Relaxed structures: Fd-3m Ge(100) on P42/nmc HfO2(001)

4 cells of Ge(100) on 5 of HfO2(001), with [011] along [120]; the film is strained by −0.4% and −0.4% in the plane and +0.4% along its normal. The learned potential PET-MAD placed the film on the substrate, for up to three pairs of terminations. DFT then relaxed up to 6 Å on each side of the interface, with the rest of the substrate held and the rest of the film rigid, and the same atoms of each slab alone.

The interface (Ge64H8Hf35O70), relaxed in r2SCAN+rVV10:
177
Lattice="3.5642 7.1284 0 -7.1284 3.5642 0 0 0 56" pbc="T T F"
O -5.373 3.572 7.265
O -1.809 3.572 7.265
O 1.755 3.572 7.265
O -1.809 7.136 7.265
O 1.755 7.136 7.265
Hf -1.805 1.789 8.21
Hf -5.369 5.354 8.21
Hf -1.805 5.354 8.21
Hf 1.76 5.354 8.21
Hf -1.805 8.918 8.21
O -0.022 1.791 9.143
O -3.586 5.355 9.143
O -0.022 5.355 9.143
O -3.586 8.92 9.143
O -0.022 8.92 9.143
O -5.367 3.571 9.874
O -1.803 3.571 9.874
O 1.761 3.571 9.874
O -1.803 7.135 9.874
O 1.761 7.135 9.874
Hf -3.588 3.565 10.848
Hf -0.024 3.565 10.848
Hf -3.588 7.129 10.848
Hf -0.024 7.129 10.848
Hf 3.541 7.129 10.848
O -0.004 1.783 11.846
O -3.569 5.347 11.846
O -0.004 5.347 11.846
O -3.569 8.911 11.846
O -0.004 8.911 11.846
O -5.345 3.564 12.444
O -1.78 3.564 12.444
O -5.345 7.129 12.444
O -1.78 7.129 12.444
O 1.784 7.129 12.444
Hf -1.782 1.782 13.457
Hf -5.346 5.346 13.457
Hf -1.782 5.346 13.457
Hf 1.782 5.346 13.457
Hf -1.782 8.911 13.457
O -3.564 1.782 14.496
O 0 1.782 14.496
O -3.564 5.346 14.496
O 0 5.346 14.496
O -3.564 8.911 14.496
O -5.346 3.564 14.995
O -1.782 3.564 14.995
O 1.782 3.564 14.995
O -1.782 7.128 14.995
O 1.782 7.128 14.995
Hf 0 0 16.034
Hf -3.564 3.564 16.034
Hf 0 3.564 16.034
Hf -3.564 7.128 16.034
Hf 0 7.128 16.034
O -3.564 1.782 17.072
O 0 1.782 17.072
O -3.564 5.346 17.072
O 0 5.346 17.072
O -3.564 8.911 17.072
O -5.346 3.564 17.572
O -1.782 3.564 17.572
O 1.782 3.564 17.572
O -1.782 7.128 17.572
O 1.782 7.128 17.572
Hf -1.782 1.782 18.61
Hf -5.346 5.346 18.61
Hf -1.782 5.346 18.61
Hf 1.782 5.346 18.61
Hf -1.782 8.911 18.61
O -0.002 1.775 19.639
O -3.565 5.336 19.605
O 0.002 5.346 19.633
O -3.565 8.908 19.634
O 0.001 8.892 19.639
O -5.359 3.565 20.197
O -1.792 3.563 20.17
O 1.779 3.557 20.18
O -1.784 7.121 20.214
O 1.778 7.128 20.222
Hf 0.01 0.03 21.229
Hf -3.565 3.589 21.193
Hf -0.001 3.579 21.178
Hf -3.559 7.135 21.21
Hf 0.008 7.143 21.227
O -3.624 5.353 22.121
O -0.131 1.812 22.207
O -0.065 5.347 22.193
O -3.603 8.929 22.22
O -0.179 8.932 22.222
O -1.878 3.55 22.807
O 1.657 3.593 22.815
O -5.464 3.625 22.879
O -1.94 7.114 22.915
O 1.644 7.15 22.894
Hf -1.895 8.936 23.7
Hf -1.83 1.82 23.834
Hf 1.577 5.342 23.824
Hf -1.898 5.269 23.852
Hf -5.52 5.446 23.871
O -3.71 5.304 24.629
O -0.171 1.564 24.793
O -0.092 5.581 24.765
O -0.17 8.721 24.823
O -3.629 9.156 24.814
Ge -2.071 3.891 26.422
Ge -5.292 6.858 26.422
Ge -3.354 1.75 26.713
Ge -4.014 9.004 26.698
Ge -3.68 5.379 27.71
Ge 1.662 7.155 27.771
Ge -0.118 3.592 27.867
Ge -1.906 8.942 27.96
Ge -0.938 1.774 29.266
Ge -4.626 3.71 29.286
Ge 0.698 5.411 29.267
Ge -2.745 7.046 29.289
Ge -2.795 2.701 30.648
Ge -4.576 8.052 30.651
Ge -6.372 4.485 30.767
Ge -0.998 6.267 30.767
Ge -1.904 4.486 32.136
Ge -5.468 6.268 32.136
Ge -0.122 8.05 32.136
Ge -3.686 9.832 32.136
Ge -0.122 3.595 33.557
Ge -3.686 5.377 33.557
Ge 1.66 7.159 33.557
Ge -1.904 8.941 33.557
Ge -1.013 1.812 34.978
Ge -4.577 3.595 34.978
Ge 0.769 5.377 34.978
Ge -2.795 7.159 34.978
Ge -2.795 2.703 36.399
Ge -6.359 4.486 36.399
Ge -1.013 6.268 36.399
Ge -4.577 8.05 36.399
Ge -1.904 4.486 37.82
Ge -5.468 6.268 37.82
Ge -0.122 8.05 37.82
Ge -3.686 9.832 37.82
Ge -0.122 3.595 39.241
Ge -3.686 5.377 39.241
Ge 1.66 7.159 39.241
Ge -1.904 8.941 39.241
Ge -1.013 1.812 40.662
Ge -4.577 3.595 40.662
Ge 0.769 5.377 40.662
Ge -2.795 7.159 40.662
Ge -2.795 2.703 42.083
Ge -6.359 4.486 42.083
Ge -1.013 6.268 42.083
Ge -4.577 8.05 42.083
Ge -1.908 4.487 43.504
Ge -5.472 6.269 43.504
Ge -0.126 8.051 43.504
Ge -3.69 9.833 43.504
Ge -0.128 3.594 44.93
Ge -3.692 5.376 44.93
Ge 1.654 7.158 44.93
Ge -1.91 8.94 44.93
Ge -1.021 1.813 46.344
Ge -4.585 3.595 46.344
Ge 0.761 5.377 46.344
Ge -2.803 7.159 46.344
Ge -2.801 2.71 47.726
Ge -6.365 4.492 47.726
Ge -1.019 6.274 47.726
Ge -4.583 8.056 47.726
H -2.271 3.784 48.66
H -1.542 5.214 48.679
H -5.836 5.566 48.66
H -5.106 6.996 48.679
H -0.489 7.348 48.66
H 0.24 8.778 48.679
H -4.053 9.13 48.66
H -3.324 10.561 48.679

The strained slab of Fd-3m Ge(100) alone (Ge64H8), relaxed in r2SCAN+rVV10:
72
Lattice="3.5642 7.1284 0 -7.1284 3.5642 0 0 0 35.84" pbc="T T F"
Ge -0.3 7.63 6.668
Ge -3.864 9.412 6.668
Ge -1.352 5.525 7.428
Ge -4.916 7.307 7.428
Ge 1.63 7.034 8.207
Ge -1.935 8.816 8.207
Ge -0.073 3.628 8.309
Ge -3.637 5.41 8.309
Ge -1.02 1.737 9.641
Ge -4.584 3.519 9.641
Ge 0.821 5.416 9.872
Ge -2.744 7.198 9.872
Ge -2.781 2.67 11.126
Ge -6.345 4.452 11.126
Ge -1.004 6.223 11.259
Ge -4.568 8.005 11.259
Ge -1.894 4.445 12.626
Ge -5.459 6.228 12.626
Ge -0.112 8.01 12.626
Ge -3.676 9.792 12.626
Ge -0.112 3.554 14.047
Ge -3.676 5.337 14.047
Ge 1.67 7.119 14.047
Ge -1.894 8.901 14.047
Ge -1.003 1.772 15.468
Ge -4.567 3.554 15.468
Ge 0.779 5.337 15.468
Ge -2.785 7.119 15.468
Ge -2.785 2.663 16.889
Ge -6.349 4.445 16.889
Ge -1.003 6.228 16.889
Ge -4.567 8.01 16.889
Ge -1.894 4.445 18.309
Ge -5.459 6.228 18.309
Ge -0.112 8.01 18.309
Ge -3.676 9.792 18.309
Ge -0.112 3.554 19.73
Ge -3.676 5.337 19.73
Ge 1.67 7.119 19.73
Ge -1.894 8.901 19.73
Ge -1.003 1.772 21.151
Ge -4.567 3.554 21.151
Ge 0.779 5.337 21.151
Ge -2.785 7.119 21.151
Ge -2.785 2.663 22.572
Ge -6.349 4.445 22.572
Ge -1.003 6.228 22.572
Ge -4.567 8.01 22.572
Ge -1.898 4.447 23.994
Ge -5.462 6.229 23.994
Ge -0.116 8.011 23.994
Ge -3.68 9.793 23.994
Ge -0.118 3.554 25.42
Ge -3.682 5.336 25.42
Ge 1.664 7.118 25.42
Ge -1.9 8.9 25.42
Ge -1.011 1.773 26.834
Ge -4.575 3.555 26.834
Ge 0.771 5.337 26.834
Ge -2.793 7.119 26.834
Ge -2.791 2.67 28.216
Ge -6.355 4.452 28.216
Ge -1.009 6.234 28.216
Ge -4.573 8.016 28.216
H -2.262 3.743 29.149
H -5.826 5.526 29.149
H -0.479 7.308 29.149
H -4.044 9.09 29.149
H -1.532 5.174 29.169
H -5.096 6.956 29.169
H 0.25 8.738 29.169
H -3.314 10.521 29.169
